Relaxed structures: ScIn3C3

Films of ScIn3C3 with (11-20) faces were cut to different thicknesses. Each has the bulk's composition, and bare surfaces. Indices refer to the conventional cell of the ordered crystal (P-6m2). The in-plane lattice was held at the bulk's, and all atoms relaxed.

ScIn3C3 (P-6m2), relaxed in PBEsol:
{"group": "P-6m2", "cell": {"a": 3.783, "c": 9.874}, "sites": [["C", "1c", "1/3", "2/3", 0], ["C", "2i", "2/3", "1/3", 0.2879], ["In", "1a", 0, 0, 0], ["In", "2h", "1/3", "2/3", 0.2507], ["Sc", "1f", "2/3", "1/3", 0.5]]}

The (11-20) surface of ScIn3C3 (P-6m2), 3.8 Å film, relaxed in r2SCAN:
14
Lattice="9.9883 0 0 0 6.5879 0 0 0 14.8917" pbc="T T F"
In 0 2.827 5.865
In 2.144 0.563 6.987
In 7.844 0.563 6.987
C 0 0.867 7.089
Sc 4.994 3.885 7.216
C 3.476 2.236 7.404
C 6.513 2.236 7.404
C 3.476 5.53 7.487
C 6.513 5.53 7.487
Sc 4.994 0.591 7.676
C 0 4.161 7.802
In 2.144 3.857 7.905
In 7.844 3.857 7.905
In 0 6.121 9.026

The (11-20) surface of ScIn3C3 (P-6m2), 3.8 Å film, relaxed in PBEsol:
14
Lattice="9.8739 0 0 0 6.5528 0 0 0 14.8917" pbc="T T F"
In 0 2.859 5.888
In 2.121 0.542 6.961
In 7.753 0.542 6.961
C 0 0.889 7.047
Sc 4.937 3.854 7.201
C 3.442 2.209 7.404
C 6.432 2.209 7.404
C 3.442 5.486 7.488
C 6.432 5.486 7.488
Sc 4.937 0.577 7.69
C 0 4.166 7.845
In 2.121 3.819 7.931
In 7.753 3.819 7.931
In 0 6.136 9.003

The (11-20) surface of ScIn3C3 (P-6m2), 5.7 Å film, relaxed in r2SCAN:
21
Lattice="9.9883 0 0 0 6.5879 0 0 0 16.7833" pbc="T T F"
C 0 1.395 6.324
C 3.026 5.313 6.34
C 6.962 5.313 6.34
In 2.169 0.738 6.421
In 7.819 0.738 6.421
In 0 3.499 6.691
Sc 4.994 5.839 6.737
In 0 0.495 8.392
C 3.042 1.7 8.392
C 6.946 1.7 8.392
Sc 4.994 2.555 8.392
In 2.581 4.463 8.392
In 7.407 4.463 8.392
C 0 4.832 8.392
Sc 4.994 5.839 10.046
In 0 3.499 10.092
In 2.169 0.738 10.362
In 7.819 0.738 10.362
C 3.026 5.313 10.443
C 6.962 5.313 10.443
C 0 1.395 10.459

The (11-20) surface of ScIn3C3 (P-6m2), 5.7 Å film, relaxed in PBEsol:
21
Lattice="9.8739 0 0 0 6.5528 0 0 0 16.7833" pbc="T T F"
C 0 1.433 6.317
C 2.98 5.261 6.343
C 6.894 5.261 6.343
In 2.132 0.718 6.419
In 7.742 0.718 6.419
In 0 3.538 6.674
Sc 4.937 5.788 6.75
In 0 0.564 8.392
C 2.994 1.657 8.392
C 6.879 1.657 8.392
Sc 4.937 2.509 8.392
In 2.541 4.427 8.392
In 7.333 4.427 8.392
C 0 4.856 8.392
Sc 4.937 5.788 10.034
In 0 3.538 10.109
In 2.132 0.718 10.365
In 7.742 0.718 10.365
C 2.98 5.261 10.44
C 6.894 5.261 10.44
C 0 1.433 10.466

The (11-20) surface of ScIn3C3 (P-6m2), 7.6 Å film, relaxed in r2SCAN:
28
Lattice="9.9883 0 0 0 6.5879 0 0 0 18.675" pbc="T T F"
In 2.271 0.768 5.934
In 7.717 0.768 5.934
C 0 0.921 6.2
Sc 4.994 0.755 6.924
In 0 2.804 7.095
C 4.336 5.298 7.707
C 5.653 5.298 7.707
C 3.318 1.937 8.035
C 6.671 1.937 8.035
In 0 6.422 8.13
C 0 4.291 8.575
Sc 4.994 3.149 8.77
In 2.454 4.236 8.751
In 7.534 4.236 8.751
In 2.454 0.943 9.924
In 7.534 0.943 9.924
Sc 4.994 6.443 9.905
C 0 0.997 10.1
In 0 3.128 10.545
C 3.318 5.231 10.64
C 6.671 5.231 10.64
C 4.336 2.004 10.968
C 5.653 2.004 10.968
In 0 6.098 11.58
Sc 4.994 4.049 11.751
C 0 4.215 12.475
In 2.271 4.062 12.741
In 7.717 4.062 12.741

The (11-20) surface of ScIn3C3 (P-6m2), 7.6 Å film, relaxed in PBEsol:
28
Lattice="9.8739 0 0 0 6.5528 0 0 0 18.675" pbc="T T F"
In 2.262 0.719 6
In 7.612 0.719 6
C 0 0.872 6.193
Sc 4.937 0.781 6.968
In 0 2.726 7.137
C 4.272 5.316 7.746
C 5.602 5.316 7.746
C 3.267 1.969 8.048
C 6.607 1.969 8.048
In 0 6.34 8.122
C 0 4.223 8.596
Sc 4.937 3.19 8.775
In 2.409 4.226 8.759
In 7.465 4.226 8.759
In 2.409 0.949 9.916
In 7.465 0.949 9.916
Sc 4.937 6.467 9.9
C 0 0.947 10.079
In 0 3.064 10.553
C 3.267 5.245 10.627
C 6.607 5.245 10.627
C 4.272 2.04 10.929
C 5.602 2.04 10.929
In 0 6.002 11.538
Sc 4.937 4.058 11.707
C 0 4.149 12.482
In 2.262 3.996 12.675
In 7.612 3.996 12.675

The (11-20) surface of ScIn3C3 (P-6m2), 9.5 Å film, relaxed in r2SCAN:
35
Lattice="9.9883 0 0 0 6.5879 0 0 0 20.5667" pbc="T T F"
In 2.225 0.592 6.421
In 7.763 0.592 6.421
C 0 0.814 6.408
Sc 4.994 3.944 6.614
In 0 2.856 6.888
C 3.541 5.556 6.97
C 6.448 5.556 6.97
C 3.4 2.27 7.277
C 6.588 2.27 7.277
Sc 4.994 0.697 7.417
In 2.476 4.124 8.231
In 7.512 4.124 8.231
C 0 4.337 8.382
In 0 6.502 8.53
C 0 1.067 10.283
In 3.317 1.641 10.283
In 6.671 1.641 10.283
In 0 3.192 10.283
C 3.233 3.833 10.283
C 6.755 3.833 10.283
Sc 4.994 5.024 10.283
In 0 6.502 12.036
C 0 4.337 12.185
In 2.476 4.124 12.335
In 7.512 4.124 12.335
Sc 4.994 0.697 13.15
C 3.4 2.27 13.29
C 6.588 2.27 13.29
C 3.541 5.556 13.597
C 6.448 5.556 13.597
In 0 2.856 13.678
Sc 4.994 3.944 13.953
In 2.225 0.592 14.146
In 7.763 0.592 14.146
C 0 0.814 14.159

The (11-20) surface of ScIn3C3 (P-6m2), 9.5 Å film, relaxed in PBEsol:
35
Lattice="9.8739 0 0 0 6.5528 0 0 0 20.5667" pbc="T T F"
In 2.208 0.587 6.435
In 7.666 0.587 6.435
C 0 0.831 6.407
Sc 4.937 3.892 6.651
In 0 2.859 6.912
C 3.505 5.502 6.935
C 6.369 5.502 6.935
C 3.366 2.233 7.367
C 6.508 2.233 7.367
Sc 4.937 0.67 7.478
In 2.451 4.121 8.244
In 7.423 4.121 8.244
C 0 4.349 8.387
In 0 6.503 8.534
C 0 1.093 10.283
In 3.25 1.619 10.283
In 6.624 1.619 10.283
In 0 3.21 10.283
C 3.183 3.807 10.283
C 6.69 3.807 10.283
Sc 4.937 4.987 10.283
In 0 6.503 12.033
C 0 4.349 12.179
In 2.451 4.121 12.322
In 7.423 4.121 12.322
Sc 4.937 0.67 13.089
C 3.366 2.233 13.2
C 6.508 2.233 13.2
C 3.505 5.502 13.632
C 6.369 5.502 13.632
In 0 2.859 13.655
Sc 4.937 3.892 13.915
In 2.208 0.587 14.132
In 7.666 0.587 14.132
C 0 0.831 14.16
